Relaxed structures: I-42d AgGaS2(110) on Fm-3m LiBr(110)

2 cells of AgGaS2(110) on 4 of LiBr(110), with [1-1-1] along [1-1-2]; the film is strained by +4.1% and −3.8% in the plane and +0.3% along its normal. The learned potential PET-MAD placed the film on the substrate, for up to three pairs of terminations. DFT then relaxed up to 6 Å on each side of the interface, with the rest of the substrate held and the rest of the film rigid, and the same atoms of each slab alone.

The interface (22 Ag, 40 Br, 22 Ga, 40 Li and 44 S atoms), relaxed in r2SCAN+rVV10:
168
Lattice="3.8478 5.4416 0 -11.5434 5.4416 0 0 0 53.76" pbc="T T F"
Br -9.611 5.436 6.516
Br -5.763 5.436 6.516
Br -1.915 5.436 6.516
Br 1.933 5.436 6.516
Li -5.769 2.721 6.89
Li -1.921 2.721 6.89
Li -9.616 8.163 6.89
Li -5.769 8.163 6.89
Li -11.532 5.448 8.288
Li -7.684 5.448 8.288
Li -3.836 5.448 8.288
Li 0.011 5.448 8.288
Br -3.844 2.724 8.515
Br 0.003 2.724 8.515
Br -7.692 8.165 8.515
Br -3.844 8.165 8.515
Br -9.62 5.437 10.399
Br -5.772 5.437 10.399
Br -1.925 5.437 10.399
Br 1.923 5.437 10.399
Li -5.771 2.723 10.486
Li -1.923 2.723 10.486
Li 1.925 2.723 10.486
Li -5.771 8.165 10.486
Li 0 0 12.309
Br -3.848 2.721 12.309
Br 0 2.721 12.309
Li -7.696 5.442 12.309
Li -3.848 5.442 12.309
Li 0 5.442 12.309
Br -7.696 8.162 12.309
Br -3.848 8.162 12.309
Li -5.772 2.721 14.233
Li -1.924 2.721 14.233
Li 1.924 2.721 14.233
Br -9.62 5.442 14.233
Br -5.772 5.442 14.233
Br -1.924 5.442 14.233
Br 1.924 5.442 14.233
Li -5.772 8.162 14.233
Li 0 0 16.157
Br -3.848 2.721 16.157
Br 0 2.721 16.157
Li -7.696 5.442 16.157
Li -3.848 5.442 16.157
Li 0 5.442 16.157
Br -7.696 8.162 16.157
Br -3.848 8.162 16.157
Li -5.772 2.721 18.081
Li -1.924 2.721 18.081
Li 1.924 2.721 18.081
Br -9.62 5.442 18.081
Br -5.772 5.442 18.081
Br -1.924 5.442 18.081
Br 1.924 5.442 18.081
Li -5.772 8.162 18.081
Br -7.696 8.154 19.852
Br -3.852 2.712 19.967
Li -7.732 5.443 20.049
Li -3.844 5.434 20.024
Li 0.046 5.431 20.022
Li 0.014 0.037 20.051
Br 0.008 2.763 20.065
Br -3.883 8.104 20.1
Li -5.898 8.4 21.694
Li -2.017 2.678 21.811
Li -9.513 8.22 21.806
Br -1.871 5.426 21.948
Br 1.98 5.509 21.897
Li -1.75 8.04 21.935
Br -5.845 5.195 21.976
Br -9.656 5.532 21.958
Br -7.636 8.183 23.422
Li -3.78 5.079 23.494
Li -7.75 10.699 23.787
Br -3.622 2.689 23.872
Li -6.701 6.05 24.419
Br -4.371 7.252 24.455
Br 0.607 3.316 24.77
Li 0.335 5.86 24.899
S -1.161 0.616 25.897
S -6.158 4.124 26.098
S -1.719 5.684 26.457
Ag -2.236 3.08 26.581
Ga 2.175 4.017 26.603
Ga -3.118 7.538 26.553
S -7.619 8.024 26.672
Ag -7.869 5.508 27.114
Ag -0.13 1.511 28.011
S -4.534 7.078 28.288
S 0.851 3.898 28.439
Ag -5.293 4.592 28.438
Ga -0.612 5.664 28.46
Ga -6.38 8.421 28.506
S -3.708 2.413 28.596
S -9.729 5.215 28.688
S -1.877 5.171 30.303
S -7.603 7.875 30.357
Ga -2.545 2.973 30.479
Ag 2.252 4.428 30.517
Ga -8.365 5.724 30.471
S -0.887 1.422 30.609
S -6.628 4.223 30.58
Ag -3.473 7.211 30.623
S -3.79 2.787 32.384
S -9.562 5.507 32.384
Ga 0.319 1.62 32.536
Ga -5.452 4.341 32.536
Ag -0.632 5.767 32.475
Ag -6.404 8.488 32.475
S 1.036 3.8 32.685
S -4.736 6.52 32.685
S -0.89 1.08 34.393
S -6.662 3.801 34.393
Ga 2.245 4.341 34.543
Ga -3.527 7.062 34.543
Ag -2.558 3.05 34.601
Ag -8.329 5.771 34.601
S -1.865 5.508 34.694
S -7.636 8.228 34.694
Ag 0.33 1.686 36.543
S 1.02 4.147 36.452
Ag -5.442 4.407 36.543
S -4.752 6.868 36.452
Ga -0.643 5.702 36.604
Ga -6.414 8.422 36.604
S -3.774 2.439 36.753
S -9.545 5.16 36.753
S -1.852 5.161 38.462
S -7.624 7.882 38.462
Ga -2.565 2.98 38.611
Ga -8.337 5.701 38.611
Ag 2.252 4.411 38.669
Ag -3.52 7.131 38.669
S -0.903 1.426 38.762
S -6.674 4.147 38.762
S -3.79 2.787 40.521
S -9.562 5.507 40.521
Ag -0.632 5.767 40.612
Ag -6.404 8.488 40.612
Ga 0.319 1.62 40.673
Ga -5.452 4.341 40.673
S 1.036 3.8 40.822
S -4.736 6.52 40.822
S -0.885 1.083 42.551
S -6.657 3.803 42.551
Ag -2.542 3.089 42.727
Ga 2.244 4.337 42.672
Ag -8.314 5.81 42.727
Ga -3.528 7.058 42.672
S -1.842 5.535 42.825
S -7.614 8.256 42.825
S 0.982 4.105 44.549
S -4.789 6.826 44.549
Ga -0.614 5.737 44.755
Ga -6.385 8.458 44.755
Ag 0.077 1.667 44.88
S -3.808 2.508 44.879
Ag -5.695 4.388 44.88
S -9.579 5.229 44.879
Ga -2.101 2.996 46.269
Ag 2.604 4.766 46.337
Ga -7.873 5.717 46.269
Ag -3.167 7.487 46.337
S -1.805 5.201 46.596
S -7.577 7.922 46.596
S -0.836 1.555 47.263
S -6.608 4.276 47.263

The strained slab of I-42d AgGaS2(110) alone (22 Ag, 22 Ga and 44 S atoms), relaxed in r2SCAN+rVV10:
88
Lattice="3.8478 5.4416 0 -11.5434 5.4416 0 0 0 34.56" pbc="T T F"
S -0.842 1.082 6.605
S -6.613 3.803 6.606
S -1.782 5.57 7.221
S -7.554 8.29 7.221
Ag -2.13 3.011 7.549
Ag -7.902 5.731 7.549
Ga 2.645 4.631 7.582
Ga -3.127 7.352 7.582
Ag 0.171 1.583 8.854
Ag -5.601 4.303 8.856
S 1.028 4.079 9.04
S -4.744 6.8 9.039
Ga -0.604 5.681 9.157
Ga -6.376 8.402 9.156
S -3.809 2.442 9.363
S -9.581 5.163 9.363
S -1.841 5.163 11.017
S -7.612 7.884 11.017
Ga -2.55 2.99 11.185
Ga -8.322 5.711 11.185
S -0.852 1.462 11.279
S -6.625 4.183 11.279
Ag 2.28 4.457 11.272
Ag -3.492 7.177 11.271
S -3.78 2.778 13.082
S -9.552 5.499 13.082
Ga 0.329 1.612 13.234
Ga -5.442 4.333 13.234
Ag -0.622 5.759 13.173
Ag -6.394 8.48 13.173
S 1.046 3.791 13.383
S -4.726 6.512 13.383
S -0.88 1.072 15.091
S -6.652 3.793 15.091
Ga 2.255 4.333 15.241
Ga -3.517 7.053 15.241
Ag -2.548 3.042 15.299
Ag -8.319 5.763 15.299
S -1.855 5.499 15.392
S -7.626 8.22 15.392
Ag 0.34 1.678 17.241
S 1.03 4.139 17.15
Ag -5.432 4.398 17.241
S -4.742 6.859 17.15
Ga -0.633 5.693 17.302
Ga -6.404 8.414 17.302
S -3.764 2.431 17.451
S -9.535 5.152 17.451
S -1.842 5.153 19.16
S -7.614 7.874 19.16
Ga -2.555 2.972 19.309
Ga -8.327 5.693 19.309
Ag 2.262 4.402 19.367
Ag -3.51 7.123 19.367
S -0.893 1.418 19.46
S -6.664 4.139 19.46
S -3.78 2.778 21.218
S -9.552 5.499 21.218
Ag -0.622 5.759 21.309
Ag -6.394 8.48 21.309
Ga 0.329 1.612 21.371
Ga -5.442 4.333 21.371
S 1.046 3.791 21.52
S -4.726 6.512 21.52
S -0.875 1.074 23.249
S -6.647 3.795 23.249
Ag -2.532 3.081 23.425
Ga 2.254 4.328 23.37
Ag -8.304 5.801 23.425
Ga -3.518 7.049 23.37
S -1.832 5.527 23.523
S -7.604 8.247 23.523
S 0.992 4.097 25.247
S -4.779 6.818 25.247
Ga -0.604 5.728 25.453
Ga -6.375 8.449 25.453
Ag 0.087 1.659 25.578
S -3.797 2.499 25.576
Ag -5.685 4.379 25.578
S -9.569 5.22 25.576
Ga -2.091 2.988 26.967
Ag 2.614 4.758 27.034
Ga -7.863 5.709 26.967
Ag -3.157 7.478 27.034
S -1.795 5.193 27.294
S -7.566 7.914 27.294
S -0.826 1.547 27.961
S -6.598 4.268 27.961
